Relaxed structures from a DFT study of these cases:
- the Mo-O pair (Mo on Al's site and interstitial O) in Al (Fm-3m); 108-site supercell
- Mo on Al's site in Al (Fm-3m); 108-site supercell
- interstitial O in Al (Fm-3m); 108-site supercell

They can include metastable forms, forms that only their symmetry keeps from distorting, and reference structures, such as a clean host or a free molecule. Many lattices were held, and may come from another functional. Learned potentials proposed many of the starting structures, and made any amorphous part.

A supercell with Mo in place of Al and interstitial O (107 Al, 1 Mo and 1 O atoms), relaxed in r2SCAN with forces of up to 0.14 eV/Å left:
109
Lattice="0 0 11.9621 11.9621 0 0 0 11.9621 0" pbc="T T T"
Al 0.022 0 0.002
Al 3.953 0.001 0.024
Mo 7.976 0.01 0.001
Al 1.992 1.993 0
Al 6.024 1.986 0.027
Al 9.935 1.96 0.007
Al 3.988 3.988 0.004
Al 7.983 4.023 0.009
Al 1.988 5.975 0.006
Al 5.978 5.981 0.003
Al 3.977 7.951 0.027
Al 7.974 7.951 -0.001
Al 11.954 7.974 0.005
Al 1.964 9.958 0.028
Al 6.018 10.003 0.025
Al 9.93 10.01 0.002
Al 1.99 0 1.996
Al 6.021 0.006 1.967
Al 9.93 0.002 1.955
Al 4.004 1.978 1.979
Al 7.981 1.96 1.96
Al 11.948 1.973 1.976
Al 1.995 3.981 1.997
Al 6.001 3.976 1.983
Al 9.952 3.969 1.978
Al 3.988 5.975 2.004
Al 7.972 5.984 1.992
Al 11.958 5.982 1.997
Al 1.987 7.97 2.006
Al 5.997 7.992 1.977
Al 9.95 7.997 1.975
Al 3.999 9.981 1.989
Al 7.977 10.01 1.955
Al 11.94 9.985 1.982
Al 3.985 0.003 3.978
Al 7.977 0 4.009
Al 11.957 0.001 3.982
Al 1.987 2.003 3.979
Al 5.998 1.979 3.969
Al 9.951 1.973 3.973
Al 3.998 3.973 3.971
Al 7.973 3.981 3.987
Al 11.95 3.975 3.975
Al 1.998 5.983 3.989
Al 5.978 5.977 3.981
Al 9.971 5.982 3.984
Al 4.004 7.988 3.975
Al 7.979 7.974 3.98
Al 11.951 7.991 3.976
Al 1.992 9.966 3.984
Al 6.001 9.983 3.962
Al 9.956 9.985 3.965
Al 1.97 0.007 5.957
Al 5.982 -0.001 5.959
Al 9.971 0 5.977
Al 3.985 2.014 5.963
Al 7.974 1.993 5.98
Al 11.954 2.003 5.975
Al 1.992 3.987 5.979
Al 5.977 3.984 5.978
Al 9.971 3.981 5.982
Al 0.001 5.983 5.986
Al 3.993 5.98 5.98
Al 7.981 5.975 5.976
Al 1.997 7.983 5.984
Al 5.985 7.956 5.96
Al 9.98 7.97 5.974
Al 3.991 9.963 5.965
Al 8.003 9.958 5.952
Al 11.959 9.966 5.979
Al 7.999 0.001 7.94
Al 3.918 0.066 7.905
Al 6.084 9.903 7.905
Al 11.953 0.003 7.973
Al 1.976 2.014 7.972
Al 6.004 2 7.988
Al 9.954 1.978 7.991
Al 3.999 3.981 7.986
Al 7.979 3.988 7.975
Al 11.946 3.973 7.986
Al 1.993 5.98 7.98
Al 5.983 5.973 7.973
Al 9.979 5.975 7.975
Al 3.998 7.962 7.985
Al 8.002 7.951 7.965
Al 11.95 7.988 7.992
Al 1.977 9.963 7.978
Al 9.964 9.981 7.986
O 5.011 10.968 8.999
Al 1.971 -0.001 9.969
Al 9.942 0.006 10.008
Al 4 2 9.991
Al 8.001 1.986 10.012
Al 11.944 1.979 9.985
Al 1.991 3.984 9.964
Al 6.004 3.985 9.991
Al 9.958 3.976 9.988
Al 3.986 5.973 9.97
Al 7.978 5.981 9.966
Al 11.956 5.977 9.965
Al 1.972 7.956 9.973
Al 6.001 7.969 9.988
Al 9.952 7.992 9.984
Al 8 10.003 10.006
Al 11.936 9.983 9.989
Al 6.074 0.109 10.061
Al 3.918 9.903 10.071
Al -0.001 3.981 11.96
Al 9.967 5.984 11.959

A supercell with Mo in place of Al and interstitial O (107 Al, 1 Mo and 1 O atoms), relaxed in r2SCAN with forces of up to 0.16 eV/Å left:
109
Lattice="0 0 11.9621 11.9621 0 0 0 11.9621 0" pbc="T T T"
Al 1.994 1.994 0
Al 5.997 1.95 0.034
Al 9.927 1.952 0.023
Al 3.986 3.989 0.004
Al 7.968 4.029 0.014
Al 5.974 5.981 0.005
Al 9.968 5.981 0
Al 7.971 7.944 0.004
Al 0.001 7.974 0.004
Al 3.988 7.976 0
Al 1.993 9.962 0.005
Al 6.012 9.999 0.008
Al 9.925 9.984 0.034
Mo 7.953 11.941 0.049
Al 0.041 11.955 0.014
Al 3.957 11.958 0.004
Al 3.998 1.975 1.981
Al 7.967 1.955 1.966
Al 11.946 1.974 1.973
Al 1.993 3.983 1.993
Al 5.993 3.971 1.982
Al 9.949 3.971 1.973
Al 3.99 5.98 1.997
Al 7.973 5.98 1.998
Al 11.958 5.981 1.993
Al 1.993 7.978 1.997
Al 5.995 7.986 1.979
Al 9.95 7.986 1.981
Al 3.999 9.983 1.979
Al 7.965 9.994 1.973
Al 11.946 9.981 1.982
Al 1.993 11.96 1.998
Al 6.006 11.953 1.973
Al 9.93 11.954 1.966
Al 11.96 0.001 3.983
Al 2 2.001 3.977
Al 5.995 1.975 3.974
Al 9.956 1.981 3.958
Al 4.006 3.971 3.975
Al 7.976 3.985 3.983
Al 11.954 3.98 3.962
Al 1.995 5.982 3.984
Al 5.98 5.977 3.987
Al 9.975 5.988 3.977
Al 3.998 7.986 3.975
Al 7.972 7.972 3.984
Al 11.946 7.993 3.975
Al 1.99 9.967 3.987
Al 5.987 9.975 3.971
Al 9.95 9.982 3.974
Al 3.984 11.959 3.984
Al 7.968 11.956 4.008
Al 0.029 2.009 5.945
Al 9.983 4.016 5.945
Al 1.994 0.001 5.981
Al 9.975 -0.001 5.956
Al 3.994 1.996 5.978
Al 7.974 2 5.956
Al 2.004 3.991 5.973
Al 5.983 3.983 5.982
Al 0.003 5.992 5.973
Al 3.995 5.979 5.984
Al 7.976 5.982 5.981
Al 1.991 7.982 5.984
Al 5.971 7.972 5.978
Al 9.97 7.981 5.978
Al 7.965 9.944 5.963
Al 3.984 9.958 5.978
Al 11.957 9.97 5.982
Al 5.957 11.952 5.963
Al 10.07 2.095 7.871
Al 7.904 11.892 7.875
Al 0.016 0.006 7.974
Al 2.007 2.004 7.971
Al 5.975 1.98 7.989
Al 0.026 4.014 7.972
Al 4.003 3.976 7.99
Al 7.981 4.003 7.974
Al 2.003 5.99 7.976
Al 5.98 5.979 7.981
Al 9.979 5.995 7.971
Al 3.999 7.987 7.987
Al 7.972 7.97 7.976
Al 11.951 7.99 7.99
Al 1.992 9.967 7.981
Al 5.978 9.966 7.988
Al 9.955 9.962 7.989
Al 3.983 11.959 7.976
O 8.996 1.022 8.905
Al 0.007 1.98 9.982
Al 3.997 1.977 9.991
Al 1.996 3.986 9.963
Al 5.995 3.97 9.994
Al 9.955 3.994 9.982
Al -0.001 5.983 9.963
Al 3.994 5.982 9.966
Al 7.973 5.989 9.971
Al 1.995 7.981 9.966
Al 5.997 7.991 9.988
Al 9.952 7.985 9.991
Al 4.003 9.985 9.988
Al 7.971 9.995 10.017
Al 11.945 9.983 9.994
Al 2.001 11.96 9.971
Al 6.008 11.958 10.017
Al 7.924 1.985 10.098
Al 9.96 11.912 10.098
Al 11.959 3.984 11.959
Al 1.993 5.98 11.958

A supercell with Mo in place of Al and interstitial O (107 Al, 1 Mo and 1 O atoms), relaxed in r2SCAN with forces of up to 0.15 eV/Å left:
109
Lattice="0 0 11.9621 11.9621 0 0 0 11.9621 0" pbc="T T T"
Al 3.996 3.979 -0.001
Al 1.99 5.977 0
Al 7.968 7.944 0.006
Al 3.972 7.959 0.003
Al 11.953 7.983 -0.001
Al 3.957 11.956 0.006
O 6.854 10.841 1.121
Al 9.943 0.013 1.942
Al 7.988 1.968 1.942
Al 1.99 0.003 1.996
Al 3.979 2.008 1.989
Al 11.957 1.983 1.974
Al 1.985 3.984 1.996
Al 5.997 3.97 1.977
Al 9.958 3.983 1.974
Al 3.983 5.967 1.997
Al 7.977 5.977 1.996
Al 11.959 5.972 1.996
Al 5.963 7.931 2.012
Al 1.98 7.971 1.997
Al 9.982 7.966 1.989
Al 3.943 9.951 2.012
Al 11.945 9.985 1.977
Al 5.91 0.1 2.064
Al 8.074 9.898 2.064
Al 11.953 0.001 3.979
Al 1.989 1.996 3.988
Al 5.986 2.008 3.996
Al 9.954 1.979 3.959
Al 3.993 3.981 3.981
Al 7.976 3.979 3.979
Al 11.948 3.974 3.974
Al 1.989 5.976 3.984
Al 5.978 5.967 3.991
Al 9.971 5.976 3.988
Al 3.976 7.963 3.999
Al 7.972 7.959 4.003
Al 11.955 7.981 3.981
Al 1.98 9.966 3.991
Al 5.963 9.951 4.031
Al 9.982 9.973 3.996
Al 3.972 11.959 4.003
Al 7.968 11.956 4.018
Al 1.99 0 5.985
Al 5.979 0.003 5.985
Al 9.974 0.003 5.965
Al 3.987 1.996 5.986
Al 7.978 1.999 5.965
Al 11.959 1.994 5.976
Al 1.995 3.982 5.98
Al 5.979 3.984 5.99
Al 9.969 3.984 5.976
Al 3.991 5.976 5.986
Al 7.975 5.977 5.985
Al 11.957 5.982 5.98
Al 1.989 7.978 5.986
Al 5.978 7.971 5.995
Al 9.971 7.975 5.986
Al 3.983 9.966 5.995
Al 7.977 9.966 5.985
Al 11.959 9.966 5.99
Al 7.982 0.007 7.935
Al 0.005 0.006 7.97
Al 3.996 0.001 7.983
Al 1.999 1.994 7.978
Al 6.001 1.983 7.979
Al 9.969 1.994 7.959
Al 4.001 3.974 7.989
Al 7.98 3.992 7.97
Al 11.959 3.984 7.978
Al 1.995 5.982 7.98
Al 5.979 5.972 7.978
Al 9.969 5.987 7.978
Al 3.993 7.981 7.981
Al 7.976 7.983 7.983
Al 11.948 7.988 7.989
Al 1.985 9.966 7.978
Al 5.997 9.985 7.992
Al 9.958 9.989 7.979
Al 2.01 0.003 9.963
Al 6.033 0.013 9.994
Al 9.981 0.034 9.956
Al 0.016 1.994 9.968
Al 4.015 1.979 9.983
Al 8.008 2.006 9.956
Al 1.999 3.984 9.968
Al 6.001 3.983 9.979
Al 9.969 4.003 9.968
Al 3.987 5.976 9.966
Al 7.978 5.997 9.963
Al 11.959 5.987 9.968
Al 1.989 7.975 9.966
Al 5.986 7.966 9.954
Al 9.954 8.003 9.983
Al 3.979 9.973 9.954
Al 7.988 10.02 9.994
Al 11.957 9.989 9.979
Mo 8.119 0.144 11.818
Al 6.033 1.968 11.949
Al 9.981 2.006 11.928
Al 5.91 9.898 11.862
Al 9.943 10.02 11.949
Al 0.04 0.007 11.955
Al 2.01 1.999 11.959
Al 0.005 3.992 11.957
Al 7.982 4.027 11.955
Al 5.979 5.977 11.959
Al 9.974 5.997 11.959
Al 1.99 9.966 11.959
